Relaxed surfaces of CaB4O7 (Pmn21)

Miller indices refer to the conventional cell with roughly a = 10.5 Å, b = 4.4 Å, c = 4.2 Å. A slab's termination, or an adsorbate's site, needn't be the most stable one. Unless it was free, the lattice is the bulk crystal's, which may come from another functional.

A (110) slab (24 B, 6 Ca and 42 O atoms), relaxed in r2SCAN:
72
Lattice="4.1917 0 0 0 11.4484 0 0 0 26.8636" pbc="T T F"
O 0.082 8.459 7.328
B 1.45 8.673 7.511
O 2.181 7.495 7.572
B 3.564 7.313 7.689
O 0.776 1.975 7.754
O 2.87 3.014 7.819
O 1.85 9.918 7.755
O 3.962 6.169 8.218
B 2.062 2.007 8.253
B 4.151 2.912 8.316
Ca 3.9 10.497 8.697
O 2.501 1.117 9.2
Ca 1.764 5.755 9.275
O 0.372 3.635 9.409
O 0.753 8.235 10.102
B 2.045 8.518 10.436
O 2.52 9.806 10.431
B 2.167 1.456 10.637
B 0.17 2.96 10.715
O 0.761 1.682 10.797
O 2.814 7.459 10.788
O 2.869 2.801 10.957
B 0.036 7.474 11.16
O 0.504 6.116 11.265
O 2.636 0.477 11.535
B 2.147 10.592 11.614
O 0.756 3.789 11.8
O 0.735 10.524 11.869
B 2.258 3.613 12.119
O 2.82 4.898 12.081
B 0.043 5.118 12.193
O 0.263 8.14 12.453
B 0.133 9.55 12.705
O 2.833 9.897 12.792
Ca 0.066 1.181 13.182
O 2.471 2.78 13.283
O 0.375 5.443 13.581
Ca 2.162 7.042 13.681
O 0.737 9.775 14.072
B 2.228 10.121 14.159
O 2.359 0.083 14.41
B 2.138 3.105 14.671
B 0.162 4.61 14.745
O 0.724 3.325 14.783
O 2.831 9.147 14.995
O 2.851 4.434 15.063
B 0.051 9.079 15.25
O 0.541 7.746 15.329
O 2.6 2.106 15.598
B 2.132 0.749 15.704
O 0.773 5.422 15.906
O 0.718 0.764 16.076
B 2.265 5.262 16.148
O 2.857 6.541 16.067
B 0.071 6.767 16.227
O 0.425 9.865 16.433
B 4.141 11.153 16.427
O 2.849 11.436 16.761
O 2.467 4.588 17.454
Ca 3.86 2.468 17.589
O 0.405 7.106 17.664
Ca 1.804 9.174 18.167
B 2.055 5.311 18.548
O 1.866 2.054 18.645
B 4.158 6.216 18.611
O 0.774 5.208 19.045
O 2.872 6.248 19.11
O 3.945 9.754 19.109
B 1.468 0.91 19.174
O 0.085 0.728 19.292
B 3.546 10.998 19.353
O 2.178 11.212 19.536

A (010) slab (24 B, 6 Ca and 42 O atoms), relaxed in r2SCAN with the first 24 atoms held:
72
Lattice="4.1917 0 0 0 10.5828 0 0 0 26.9235" pbc="T T F"
O 0.587 2.91 11.877
O 0.587 7.673 11.877
Ca 4.12 0 12.133
B 2.093 2.653 12.056
B 2.093 7.93 12.056
O 0.362 5.291 12.226
O 2.665 3.878 12.488
O 2.665 6.705 12.488
B 4.092 4.016 12.706
B 4.092 6.567 12.706
O 2.319 1.459 12.816
O 2.319 9.124 12.816
O 0.224 3.833 14.107
O 0.224 6.75 14.107
B 1.996 1.276 14.218
B 1.996 9.307 14.218
O 0.569 1.414 14.435
O 0.569 9.169 14.435
O 2.457 0 14.698
Ca 2.024 5.291 14.791
B 4.188 2.638 14.867
B 4.188 7.945 14.867
O 2.682 2.382 15.046
O 2.682 8.201 15.046
O 0.572 2.851 7.562
O 0.572 7.732 7.562
B 1.867 2.756 7.942
O 0.322 5.291 7.866
B 1.867 7.827 7.942
O 2.644 3.833 8.081
O 2.644 6.75 8.081
B 4.075 4.001 8.226
B 4.075 6.582 8.226
Ca 4.153 0 8.275
O 2.294 1.461 8.394
O 2.294 9.122 8.394
O 0.193 3.827 9.735
O 0.193 6.756 9.735
B 2.024 1.291 9.849
B 2.024 9.292 9.849
O 0.601 1.401 10.094
O 0.601 9.182 10.094
Ca 1.992 5.291 10.203
O 2.532 0 10.25
B 0.008 2.671 10.5
B 0.008 7.912 10.5
O 2.691 2.361 10.667
O 2.691 8.222 10.667
O 0.595 2.93 16.256
O 0.595 7.652 16.256
B 2.104 2.62 16.423
B 2.104 7.962 16.423
Ca 4.088 0 16.72
O 0.436 5.291 16.673
O 2.696 3.891 16.829
O 2.696 6.692 16.829
B 4.12 4 17.075
B 4.12 6.582 17.075
O 2.289 1.465 17.188
O 2.289 9.118 17.188
O 0.198 3.831 18.53
O 0.198 6.752 18.53
Ca 2.057 5.291 18.649
B 1.979 1.291 18.697
B 1.979 9.292 18.697
O 0.548 1.459 18.843
O 0.548 9.124 18.843
B 3.962 2.536 18.982
B 3.962 8.047 18.982
O 2.418 0 19.058
O 2.667 2.441 19.362
O 2.667 8.142 19.362

A (210) slab (32 B, 8 Ca and 56 O atoms), relaxed in r2SCAN:
96
Lattice="4.1917 0 0 0 13.7214 0 0 0 28.1943" pbc="T T F"
O 2.733 2.302 7.305
O 0.642 1.283 7.55
O 2.161 9.468 7.733
B 4.009 2.32 7.832
O 0.692 7.561 7.906
B 1.935 1.424 7.999
B 1.886 8.208 8.124
O 1.948 11.869 8.117
B 1.559 10.605 8.288
O 0.19 3.345 8.679
Ca 2.127 5.189 8.724
O 2.748 7.365 8.819
O 0.367 10.426 9.014
O 2.398 0.84 9.138
B 4.163 7.392 9.159
Ca 3.798 12.551 9.208
O 0.268 6.006 9.678
B 0.041 2.946 10.165
O 0.299 8.308 10.222
B 4.133 9.724 10.175
O 2.744 2.875 10.413
O 2.71 9.88 10.357
B 2.049 1.451 10.469
O 0.64 1.735 10.514
O 2.684 5.171 10.94
O 0.638 4.033 10.964
B 4.111 5.441 10.967
O 2.394 12.123 11.134
B 2.137 3.924 11.351
O 0.631 10.39 11.414
B 2.15 10.718 11.383
O 2.541 0.746 11.568
Ca 2.08 7.953 11.817
O 0.287 6.174 12.127
B 2.082 13.169 12.062
O 0.688 13.26 12.405
O 2.691 10.209 12.64
O 2.357 3.469 12.66
B 4.138 10.169 12.745
Ca 0.032 1.817 13.139
O 0.37 8.839 13.167
O 2.802 12.904 13.44
B 0.044 5.726 13.486
B 0.107 12.588 13.506
O 0.335 11.185 13.704
B 2.032 4.249 13.848
O 2.728 5.631 13.794
O 0.607 4.497 13.895
O 2.703 7.924 14.299
B 4.128 8.171 14.347
O 0.633 6.789 14.4
O 2.431 1.235 14.49
B 2.14 6.694 14.708
B 2.203 13.553 14.689
O 0.707 13.237 14.755
O 2.465 3.581 15.027
Ca 2.127 10.603 15.055
B 2.042 2.251 15.45
O 0.261 8.952 15.534
O 0.595 2.211 15.554
O 2.784 12.882 15.79
O 2.383 6.246 16.068
B 4.178 12.972 16.132
Ca 4.176 4.467 16.378
O 0.445 11.674 16.626
B 0.054 1.702 16.811
O 2.727 2.03 16.78
B 0.041 8.496 16.843
O 0.298 0.298 17.06
B 2.015 6.979 17.227
O 2.734 8.387 17.231
O 0.588 7.249 17.254
O 2.736 10.685 17.68
B 4.145 10.969 17.725
O 0.614 2.541 17.837
O 0.648 9.545 17.781
B 2.037 2.696 18.019
O 2.395 4.112 17.972
B 2.137 9.474 18.029
O 2.364 6.414 18.517
B 2.067 5.028 19.035
Ca 1.702 13.59 18.986
O 0.302 11.58 19.057
O 2.462 1.995 19.18
O 0.652 5.055 19.375
Ca 0.031 7.231 19.47
O 2.286 9.075 19.515
B 3.655 1.815 19.907
O 4.044 0.551 20.077
B 3.982 4.212 20.07
B 4.031 10.996 20.195
O 2.788 4.859 20.288
B 1.914 10.101 20.362
O 0.065 2.952 20.461
O 2.737 11.138 20.645
O 0.638 10.118 20.889
